Relaxed crystal structures

Sr2EuWO6 (P21/c), relaxed in r2SCAN:
{"group": "P2_1/c", "cell": {"a": 5.825, "b": 5.994, "c": 10.13, "beta": 124.82}, "sites": [["Sr", "4e", 0.2605, 0.048, 0.7482], ["Eu", "2a", 0, 0, 0], ["W", "2d", 0.5, 0, 0.5], ["O", "4e", 0.184, 0.0351, 0.2777], ["O", "4e", 0.2758, 0.6807, 0.0448], ["O", "4e", 0.3806, 0.2329, 0.0554]]}

Eu3SiO5 (I4/mcm), relaxed in r2SCAN:
{"group": "I4/mcm", "cell": {"a": 6.777, "c": 10.847}, "sites": [["Eu", "4a", 0, 0, 0.25], ["Eu", "8h", 0.1796, 0.6796, 0], ["Si", "4b", 0, 0.5, 0.25], ["O", "4c", 0, 0, 0], ["O", "16l", 0.135, 0.635, 0.6582]]}

LaEuScO4 (I4mm), relaxed in r2SCAN:
{"group": "I4mm", "cell": {"a": 4.031, "c": 12.472}, "sites": [["La", "2a", 0, 0, 0.361], ["Eu", "2a", 0, 0, 0.6456], ["Sc", "2a", 0, 0, 0.0073], ["O", "4b", 0, 0.5, 0.9971], ["O", "2a", 0, 0, 0.1776], ["O", "2a", 0, 0, 0.8317]]}

Ca4EuO5 (I4/mmm), relaxed in r2SCAN:
{"group": "I4/mmm", "cell": {"a": 3.435, "c": 24.265}, "sites": [["Eu", "2a", 0, 0, 0], ["Ca", "4e", 0, 0, 0.201], ["Ca", "4e", 0, 0, 0.3971], ["O", "4e", 0, 0, 0.1033], ["O", "4e", 0, 0, 0.2993], ["O", "2b", 0, 0, 0.5]]}

Ca4EuO5 (P4/nmm), relaxed in r2SCAN:
{"group": "P4/nmm", "origin": 2, "cell": {"a": 3.435, "c": 24.22}, "sites": [["Eu", "2c", 0.25, 0.25, 0.0525], ["Ca", "2c", 0.25, 0.25, 0.2542], ["Ca", "2c", 0.25, 0.25, 0.4508], ["Ca", "2c", 0.25, 0.25, 0.6475], ["Ca", "2c", 0.25, 0.25, 0.8441], ["O", "2c", 0.25, 0.25, 0.156], ["O", "2c", 0.25, 0.25, 0.3525], ["O", "2c", 0.25, 0.25, 0.5492], ["O", "2c", 0.25, 0.25, 0.7459], ["O", "2c", 0.25, 0.25, 0.9443]]}

Ca3EuYbO5 (P4/nmm), relaxed in r2SCAN:
{"group": "P4/nmm", "origin": 2, "cell": {"a": 3.43, "c": 24.194}, "sites": [["Eu", "2c", 0.25, 0.25, 0.0513], ["Ca", "2c", 0.25, 0.25, 0.254], ["Ca", "2c", 0.25, 0.25, 0.4508], ["Ca", "2c", 0.25, 0.25, 0.6478], ["Yb", "2c", 0.25, 0.25, 0.8455], ["O", "2c", 0.25, 0.25, 0.1563], ["O", "2c", 0.25, 0.25, 0.3523], ["O", "2c", 0.25, 0.25, 0.5493], ["O", "2c", 0.25, 0.25, 0.7469], ["O", "2c", 0.25, 0.25, 0.9426]]}
